Relaxed structures from a DFT study of interstitial O at the 1/2⟨111⟩ 71° mixed dislocation in Mo (Im-3m)

They can include metastable forms and reference structures, such as a clean host or a free molecule. Learned potentials proposed many of the starting structures, and made any amorphous part.

The defect in the dipole's cell (Mo609O), relaxed in PBEsol with the first 417 atoms held:
610
Lattice="37.2058 0 -0.4518 1.2365 31.0146 0.4354 0 0 8.1315" pbc="T T T"
Mo 36.503 13.11 -0.17
Mo 28.993 4.07 -0.117
Mo 36.82 4.25 -0.085
Mo 21.181 4.267 -0.144
Mo 25.13 6.333 -0.12
Mo 32.86 6.316 -0.112
Mo 17.371 6.608 -0.111
Mo 28.992 8.49 -0.117
Mo 36.648 8.634 -0.127
Mo 21.357 8.67 -0.1
Mo 32.789 10.741 -0.128
Mo 25.204 10.775 -0.101
Mo 21.506 13.174 -0.055
Mo 13.905 9.036 0.001
Mo 17.725 11.089 -0.047
Mo 14.124 13.567 0.037
Mo 17.855 15.637 0.018
Mo 10.41 11.468 0.111
Mo 10.399 15.875 0.106
Mo 6.924 9.01 0.228
Mo 6.688 13.537 0.182
Mo 2.95 15.581 0.2
Mo 22.271 30.952 0.219
Mo 3.434 6.584 0.337
Mo 3.089 11.046 0.273
Mo 3.693 2.279 0.429
Mo 7.634 4.643 0.438
Mo 7.77 0.3 0.521
Mo 15.705 0.194 0.643
Mo 11.747 2.535 0.604
Mo 19.779 2.158 0.719
Mo 15.888 4.507 0.737
Mo 11.963 6.821 0.708
Mo 35.569 2.031 0.842
Mo 31.592 4.093 0.797
Mo 23.794 4.17 0.767
Mo 27.705 6.286 0.785
Mo 35.445 6.386 0.794
Mo 19.969 6.503 0.786
Mo 31.546 8.502 0.784
Mo 23.896 8.584 0.795
Mo 16.336 8.886 0.841
Mo 27.727 10.72 0.792
Mo 35.31 10.815 0.764
Mo 20.198 10.967 0.831
Mo 23.987 13.062 0.827
Mo 16.582 13.432 0.902
Mo 20.321 15.509 0.894
Mo 5.072 28.987 0.946
Mo 9.275 9.206 1.041
Mo 12.848 11.391 0.952
Mo 9.16 13.642 1.036
Mo 12.898 15.846 0.98
Mo 16.654 17.957 0.961
Mo 9.136 18.08 1.014
Mo 5.331 20.204 1.024
Mo 12.914 20.298 0.997
Mo 16.745 22.435 0.993
Mo 9.094 22.517 1.004
Mo 5.196 24.632 0.994
Mo 12.935 24.733 1.003
Mo 16.847 26.849 1.021
Mo 9.049 26.926 0.991
Mo 12.955 29.146 1.013
Mo 5.542 11.198 1.137
Mo 5.418 15.718 1.07
Mo 20.862 28.861 1.069
Mo 6.079 6.699 1.244
Mo 1.978 8.735 1.219
Mo 1.771 13.242 1.159
Mo 2.253 4.361 1.279
Mo 2.436 0.066 1.365
Mo 6.379 2.417 1.367
Mo 10.411 0.344 1.469
Mo 10.405 4.759 1.465
Mo 18.37 0.067 1.57
Mo 22.428 2.039 1.639
Mo 14.434 2.425 1.569
Mo 37.691 15.438 1.589
Mo 26.396 4.1 1.68
Mo 34.199 4.157 1.712
Mo 18.549 4.379 1.656
Mo 30.28 6.28 1.691
Mo 22.553 6.41 1.687
Mo 14.726 6.717 1.691
Mo 26.442 8.519 1.693
Mo 34.1 8.553 1.686
Mo 18.83 8.77 1.719
Mo 30.258 10.707 1.687
Mo 22.694 10.862 1.719
Mo 26.483 12.975 1.71
Mo 34.012 13.005 1.66
Mo 15.277 11.234 1.798
Mo 19.039 13.299 1.776
Mo 22.786 15.382 1.77
Mo 19.135 17.845 1.843
Mo 11.562 9.219 1.891
Mo 11.65 13.653 1.893
Mo 7.902 15.827 1.942
Mo 15.384 15.757 1.855
Mo 11.649 18.09 1.903
Mo 15.437 20.244 1.889
Mo 7.852 20.278 1.916
Mo 19.283 22.349 1.888
Mo 3.993 22.384 1.915
Mo 11.648 22.529 1.905
Mo 7.78 24.703 1.9
Mo 15.511 24.686 1.909
Mo 3.821 26.769 1.873
Mo 19.46 26.752 1.932
Mo 11.648 26.949 1.905
Mo 7.714 29.086 1.871
Mo 15.577 29.082 1.937
Mo 7.973 11.368 1.982
Mo 4.231 13.387 2.03
Mo 4.138 17.908 1.959
Mo 0.83 6.478 2.149
Mo 4.482 8.855 2.097
Mo 0.609 10.919 2.105
Mo 1.02 2.149 2.216
Mo 4.919 4.491 2.198
Mo 8.834 6.815 2.218
Mo 5.109 0.192 2.293
Mo 9.07 2.532 2.331
Mo 13.05 0.301 2.416
Mo 17.114 2.289 2.507
Mo 13.177 4.653 2.495
Mo 36.503 13.11 2.54
Mo 28.993 4.07 2.593
Mo 36.82 4.25 2.625
Mo 21.181 4.267 2.567
Mo 25.13 6.333 2.59
Mo 32.86 6.316 2.599
Mo 17.371 6.608 2.6
Mo 28.992 8.49 2.594
Mo 36.648 8.634 2.584
Mo 21.357 8.67 2.61
Mo 32.789 10.741 2.583
Mo 25.204 10.775 2.61
Mo 13.905 9.036 2.712
Mo 17.725 11.089 2.663
Mo 21.506 13.174 2.656
Mo 14.124 13.567 2.748
Mo 17.855 15.637 2.729
Mo 10.41 11.467 2.822
Mo 10.399 15.875 2.816
Mo 6.629 18.014 2.839
Mo 14.158 18.044 2.789
Mo 17.947 20.157 2.78
Mo 10.383 20.311 2.812
Mo 6.541 22.465 2.813
Mo 14.199 22.5 2.805
Mo 18.088 24.609 2.811
Mo 10.36 24.739 2.807
Mo 6.441 26.862 2.786
Mo 14.244 26.919 2.819
Mo 10.339 29.147 2.796
Mo 6.924 9.01 2.939
Mo 6.688 13.537 2.893
Mo 2.95 15.581 2.911
Mo 18.212 28.98 2.86
Mo 22.271 30.952 2.93
Mo 3.434 6.584 3.047
Mo 3.089 11.046 2.983
Mo 3.693 2.279 3.139
Mo 7.634 4.643 3.148
Mo 7.77 0.3 3.232
Mo 11.747 2.535 3.315
Mo 15.705 0.194 3.353
Mo 19.779 2.158 3.43
Mo 15.888 4.507 3.448
Mo 11.963 6.821 3.419
Mo 31.592 4.093 3.508
Mo 23.794 4.17 3.477
Mo 27.705 6.286 3.495
Mo 35.445 6.386 3.505
Mo 19.969 6.503 3.497
Mo 31.546 8.502 3.495
Mo 23.896 8.584 3.505
Mo 27.727 10.72 3.502
Mo 35.31 10.815 3.475
Mo 20.198 10.967 3.542
Mo 23.987 13.062 3.537
Mo 35.569 2.031 3.553
Mo 16.336 8.886 3.552
Mo 16.582 13.432 3.612
Mo 20.321 15.509 3.605
Mo 12.848 11.391 3.662
Mo 9.16 13.642 3.746
Mo 12.898 15.846 3.691
Mo 16.654 17.957 3.672
Mo 9.136 18.08 3.725
Mo 5.331 20.204 3.735
Mo 12.914 20.298 3.707
Mo 16.745 22.435 3.704
Mo 9.094 22.517 3.714
Mo 5.196 24.632 3.704
Mo 12.935 24.733 3.714
Mo 16.847 26.849 3.732
Mo 9.049 26.926 3.701
Mo 5.072 28.987 3.657
Mo 12.955 29.146 3.724
Mo 9.274 9.205 3.752
Mo 5.542 11.198 3.848
Mo 5.418 15.718 3.78
Mo 20.862 28.861 3.78
Mo 1.978 8.735 3.929
Mo 1.771 13.242 3.869
Mo 2.253 4.361 3.99
Mo 6.079 6.699 3.954
Mo 2.436 0.066 4.075
Mo 6.379 2.417 4.078
Mo 10.411 0.344 4.179
Mo 10.405 4.759 4.176
Mo 18.37 0.067 4.28
Mo 22.428 2.039 4.349
Mo 14.434 2.425 4.279
Mo 37.691 15.438 4.299
Mo 26.396 4.1 4.39
Mo 34.199 4.157 4.423
Mo 18.549 4.379 4.367
Mo 30.28 6.28 4.402
Mo 22.553 6.41 4.398
Mo 14.726 6.717 4.402
Mo 26.442 8.519 4.404
Mo 34.1 8.553 4.396
Mo 18.83 8.77 4.429
Mo 30.258 10.707 4.397
Mo 22.694 10.862 4.429
Mo 26.483 12.975 4.42
Mo 34.012 13.005 4.37
Mo 15.277 11.234 4.509
Mo 19.039 13.299 4.487
Mo 22.786 15.382 4.48
Mo 11.562 9.219 4.602
Mo 11.65 13.653 4.603
Mo 15.384 15.757 4.565
Mo 19.135 17.845 4.553
Mo 11.649 18.09 4.613
Mo 15.437 20.244 4.6
Mo 7.852 20.278 4.627
Mo 19.283 22.349 4.599
Mo 3.993 22.384 4.626
Mo 11.648 22.529 4.616
Mo 7.78 24.703 4.61
Mo 15.511 24.686 4.619
Mo 3.821 26.769 4.584
Mo 19.46 26.752 4.642
Mo 11.648 26.949 4.616
Mo 7.714 29.086 4.581
Mo 15.577 29.082 4.647
Mo 7.973 11.368 4.693
Mo 4.231 13.387 4.741
Mo 7.902 15.827 4.653
Mo 4.138 17.908 4.669
Mo 4.482 8.855 4.808
Mo 0.609 10.919 4.816
Mo 1.02 2.149 4.926
Mo 4.919 4.491 4.909
Mo 0.83 6.478 4.86
Mo 8.834 6.815 4.928
Mo 5.109 0.192 5.004
Mo 9.07 2.532 5.041
Mo 13.05 0.301 5.126
Mo 17.114 2.289 5.218
Mo 13.177 4.653 5.205
Mo 28.993 4.07 5.304
Mo 36.82 4.25 5.336
Mo 21.181 4.267 5.277
Mo 25.13 6.333 5.301
Mo 32.86 6.316 5.309
Mo 17.371 6.608 5.31
Mo 28.992 8.49 5.304
Mo 36.648 8.634 5.294
Mo 21.357 8.67 5.321
Mo 32.788 10.741 5.293
Mo 25.204 10.775 5.32
Mo 36.503 13.11 5.251
Mo 13.905 9.036 5.422
Mo 17.725 11.089 5.374
Mo 21.506 13.174 5.366
Mo 17.855 15.637 5.439
Mo 10.41 11.467 5.532
Mo 14.124 13.567 5.459
Mo 10.399 15.875 5.527
Mo 14.158 18.044 5.5
Mo 17.947 20.157 5.49
Mo 10.383 20.311 5.522
Mo 6.541 22.465 5.524
Mo 14.199 22.5 5.516
Mo 18.088 24.609 5.522
Mo 10.36 24.739 5.518
Mo 6.441 26.862 5.497
Mo 14.244 26.919 5.529
Mo 10.339 29.147 5.507
Mo 6.924 9.01 5.649
Mo 6.688 13.537 5.603
Mo 2.95 15.581 5.621
Mo 6.629 18.014 5.55
Mo 18.212 28.98 5.57
Mo 22.271 30.952 5.64
Mo 3.089 11.046 5.694
Mo 3.693 2.279 5.85
Mo 3.434 6.584 5.758
Mo 7.77 0.3 5.942
Mo 7.634 4.642 5.859
Mo 11.747 2.535 6.025
Mo 15.705 0.194 6.064
Mo 19.779 2.158 6.14
Mo 11.963 6.821 6.129
Mo 31.592 4.093 6.218
Mo 23.794 4.17 6.188
Mo 15.888 4.507 6.158
Mo 27.705 6.286 6.206
Mo 35.445 6.386 6.215
Mo 19.969 6.503 6.207
Mo 31.546 8.502 6.205
Mo 23.896 8.584 6.216
Mo 27.727 10.72 6.213
Mo 35.31 10.815 6.185
Mo 23.987 13.062 6.248
Mo 35.569 2.031 6.263
Mo 16.336 8.886 6.262
Mo 20.198 10.967 6.252
Mo 16.582 13.432 6.323
Mo 20.321 15.509 6.315
Mo 12.848 11.39 6.373
Mo 12.898 15.846 6.401
Mo 16.654 17.957 6.382
Mo 9.136 18.08 6.435
Mo 5.331 20.204 6.445
Mo 12.914 20.298 6.418
Mo 16.745 22.435 6.415
Mo 9.094 22.517 6.425
Mo 5.196 24.632 6.415
Mo 12.935 24.733 6.424
Mo 16.847 26.849 6.442
Mo 9.049 26.926 6.412
Mo 5.072 28.987 6.367
Mo 12.955 29.146 6.434
Mo 9.274 9.206 6.463
Mo 9.16 13.642 6.457
Mo 5.418 15.718 6.491
Mo 20.862 28.861 6.49
Mo 1.978 8.735 6.64
Mo 5.542 11.198 6.558
Mo 1.771 13.242 6.58
Mo 2.253 4.361 6.7
Mo 6.079 6.699 6.665
Mo 2.436 0.066 6.786
Mo 6.379 2.417 6.789
Mo 10.411 0.344 6.89
Mo 10.405 4.758 6.887
Mo 18.37 0.067 6.991
Mo 14.434 2.425 6.99
Mo 37.691 15.438 7.009
Mo 22.428 2.039 7.06
Mo 26.396 4.1 7.101
Mo 34.199 4.157 7.134
Mo 18.549 4.379 7.078
Mo 30.28 6.28 7.113
Mo 22.553 6.41 7.109
Mo 14.726 6.717 7.113
Mo 26.442 8.519 7.115
Mo 34.1 8.553 7.107
Mo 18.83 8.77 7.14
Mo 30.258 10.707 7.108
Mo 22.694 10.862 7.14
Mo 26.483 12.975 7.131
Mo 34.012 13.005 7.081
Mo 15.277 11.234 7.22
Mo 19.039 13.299 7.198
Mo 22.786 15.382 7.191
Mo 11.562 9.219 7.313
Mo 11.65 13.653 7.314
Mo 15.384 15.757 7.276
Mo 19.135 17.845 7.264
Mo 11.649 18.09 7.324
Mo 15.437 20.244 7.311
Mo 7.852 20.278 7.338
Mo 19.283 22.349 7.31
Mo 3.993 22.384 7.337
Mo 11.648 22.529 7.327
Mo 7.78 24.703 7.321
Mo 15.511 24.686 7.33
Mo 3.821 26.769 7.295
Mo 11.648 26.949 7.327
Mo 7.714 29.086 7.292
Mo 7.973 11.368 7.404
Mo 7.902 15.827 7.364
Mo 4.138 17.908 7.38
Mo 19.46 26.752 7.353
Mo 15.577 29.082 7.358
Mo 4.482 8.855 7.519
Mo 0.609 10.919 7.527
Mo 4.231 13.387 7.452
Mo 1.02 2.149 7.637
Mo 4.919 4.491 7.62
Mo 0.83 6.478 7.571
Mo 8.834 6.815 7.639
Mo 5.109 0.192 7.715
Mo 13.05 0.301 7.837
Mo 9.07 2.532 7.752
Mo 17.114 2.289 7.929
Mo 13.177 4.653 7.916
Mo 14.158 18.044 8.211
Mo 17.947 20.157 8.201
Mo 10.383 20.311 8.233
Mo 6.541 22.465 8.235
Mo 14.199 22.5 8.227
Mo 18.088 24.609 8.233
Mo 10.36 24.739 8.229
Mo 6.441 26.862 8.208
Mo 14.244 26.919 8.24
Mo 10.339 29.147 8.218
Mo 6.629 18.014 8.261
Mo 18.212 28.98 8.281
Mo 32.739 15.194 -0.154
Mo 25.066 1.936 -0.148
Mo 32.924 1.933 -0.081
Mo 28.992 12.927 -0.114
Mo 25.256 15.258 -0.067
Mo 21.6 17.717 0.013
Mo 25.352 19.778 -0.004
Mo 21.8 22.246 0.073
Mo 25.854 24.298 0.101
Mo 22.084 26.643 0.134
Mo 26.209 28.591 0.222
Mo 30.237 26.182 0.331
Mo 30.231 30.663 0.324
Mo 34.277 28.615 0.424
Mo 38.209 30.957 0.425
Mo 34.625 24.324 0.54
Mo 35.1 19.824 0.644
Mo 35.221 15.303 0.718
Mo 31.339 21.871 0.747
Mo 27.687 1.869 0.776
Mo 31.505 12.939 0.775
Mo 27.744 15.169 0.809
Mo 31.482 17.38 0.754
Mo 27.783 19.615 0.84
O 30.56 24.034 0.794
Mo 24.056 17.581 0.887
Mo 20.439 20.049 0.959
Mo 24.282 22.127 0.955
Mo 1.466 22.28 1.017
Mo 20.665 24.515 1.005
Mo 1.195 26.662 0.959
Mo 1.664 17.775 1.081
Mo 28.469 24.142 1.089
Mo 24.736 26.518 1.054
Mo 24.937 30.827 1.146
Mo 28.906 28.462 1.191
Mo 32.868 30.714 1.268
Mo 37.234 24.436 1.447
Mo 33.054 26.402 1.359
Mo 36.96 28.749 1.359
Mo 37.553 19.97 1.512
Mo 33.723 22.008 1.544
Mo 33.95 17.488 1.604
Mo 30.3 1.869 1.704
Mo 30.243 15.143 1.683
Mo 30.231 19.552 1.679
Mo 26.514 17.443 1.755
Mo 22.907 19.925 1.839
Mo 26.703 21.974 1.805
Mo 23.249 24.412 1.903
Mo 27.444 26.364 2.004
Mo 23.524 28.735 1.993
Mo 27.592 30.713 2.088
Mo 31.574 28.472 2.172
Mo 35.535 30.833 2.207
Mo 31.919 24.199 2.34
Mo 35.75 26.539 2.302
Mo 36.171 22.164 2.393
Mo 36.408 17.633 2.467
Mo 32.663 19.67 2.506
Mo 25.067 1.935 2.563
Mo 32.924 1.933 2.628
Mo 28.992 12.927 2.597
Mo 32.739 15.194 2.556
Mo 25.257 15.26 2.643
Mo 28.99 17.361 2.607
Mo 29.045 21.761 2.637
Mo 21.6 17.717 2.723
Mo 25.352 19.776 2.707
Mo 2.421 28.873 2.734
Mo 2.829 20.097 2.844
Mo 21.8 22.246 2.784
Mo 25.864 24.298 2.822
Mo 2.613 24.54 2.796
Mo 22.085 26.644 2.844
Mo 26.203 28.6 2.931
Mo 30.229 30.666 3.033
Mo 30.216 26.276 3.082
Mo 34.273 28.611 3.132
Mo 38.208 30.956 3.135
Mo 34.605 24.323 3.255
Mo 35.222 15.303 3.428
Mo 35.098 19.823 3.357
Mo 27.687 1.87 3.488
Mo 31.505 12.939 3.485
Mo 27.744 15.168 3.52
Mo 31.481 17.379 3.463
Mo 31.351 21.82 3.466
Mo 24.057 17.583 3.599
Mo 27.784 19.62 3.55
Mo 20.439 20.049 3.669
Mo 24.288 22.13 3.666
Mo 1.466 22.279 3.729
Mo 20.666 24.515 3.715
Mo 1.195 26.665 3.67
Mo 1.663 17.776 3.792
Mo 28.641 24.189 3.791
Mo 24.737 26.518 3.764
Mo 28.892 28.472 3.907
Mo 24.936 30.826 3.857
Mo 32.869 30.716 3.98
Mo 37.24 24.437 4.149
Mo 33.037 26.382 4.068
Mo 36.96 28.751 4.068
Mo 37.555 19.97 4.22
Mo 33.95 17.489 4.314
Mo 33.72 22.021 4.254
Mo 30.299 1.869 4.415
Mo 30.243 15.145 4.393
Mo 30.229 19.544 4.391
Mo 26.515 17.445 4.464
Mo 26.719 21.982 4.517
Mo 22.907 19.925 4.55
Mo 23.25 24.413 4.616
Mo 27.435 26.377 4.71
Mo 23.524 28.735 4.703
Mo 27.596 30.709 4.799
Mo 31.574 28.478 4.884
Mo 35.534 30.831 4.917
Mo 31.862 24.202 5.012
Mo 35.752 26.545 5.007
Mo 36.173 22.16 5.1
Mo 36.408 17.633 5.178
Mo 32.668 19.658 5.222
Mo 25.067 1.935 5.274
Mo 32.924 1.933 5.339
Mo 28.992 12.927 5.308
Mo 32.739 15.195 5.267
Mo 28.991 17.363 5.319
Mo 29.065 21.787 5.338
Mo 25.256 15.259 5.355
Mo 21.6 17.718 5.433
Mo 25.356 19.781 5.416
Mo 2.421 28.874 5.446
Mo 21.8 22.245 5.494
Mo 25.888 24.302 5.52
Mo 2.613 24.541 5.508
Mo 2.829 20.097 5.556
Mo 22.085 26.644 5.554
Mo 26.203 28.597 5.643
Mo 30.231 30.663 5.748
Mo 30.236 26.219 5.772
Mo 34.274 28.615 5.842
Mo 38.209 30.957 5.845
Mo 34.658 24.323 5.931
Mo 35.222 15.302 6.139
Mo 35.102 19.819 6.066
Mo 27.686 1.869 6.198
Mo 31.505 12.939 6.195
Mo 27.744 15.169 6.23
Mo 31.482 17.379 6.176
Mo 31.361 21.811 6.171
Mo 24.056 17.582 6.308
Mo 27.783 19.617 6.261
Mo 20.438 20.049 6.38
Mo 24.287 22.13 6.374
Mo 1.465 22.28 6.439
Mo 28.518 24.148 6.444
Mo 20.665 24.516 6.426
Mo 1.196 26.663 6.379
Mo 1.664 17.774 6.502
Mo 24.736 26.52 6.472
Mo 28.903 28.453 6.619
Mo 24.938 30.825 6.569
Mo 32.872 30.718 6.69
Mo 33.061 26.407 6.759
Mo 36.962 28.751 6.781
Mo 37.555 19.969 6.932
Mo 37.236 24.436 6.865
Mo 33.952 17.486 7.025
Mo 33.733 22.005 6.963
Mo 30.301 1.869 7.125
Mo 30.243 15.144 7.104
Mo 30.232 19.549 7.102
Mo 26.515 17.445 7.174
Mo 26.703 21.971 7.227
Mo 22.907 19.925 7.259
Mo 23.252 24.412 7.321
Mo 27.44 26.361 7.427
Mo 23.523 28.735 7.414
Mo 27.597 30.708 7.51
Mo 32.14 24.182 7.63
Mo 31.564 28.47 7.599
Mo 35.534 30.832 7.627
Mo 35.753 26.539 7.717
Mo 36.173 22.162 7.816
Mo 36.409 17.631 7.89
Mo 32.661 19.667 7.938
Mo 28.992 17.362 8.029
Mo 29.025 21.735 8.048
Mo 2.616 24.54 8.218
Mo 2.422 28.874 8.156
Mo 2.828 20.097 8.266
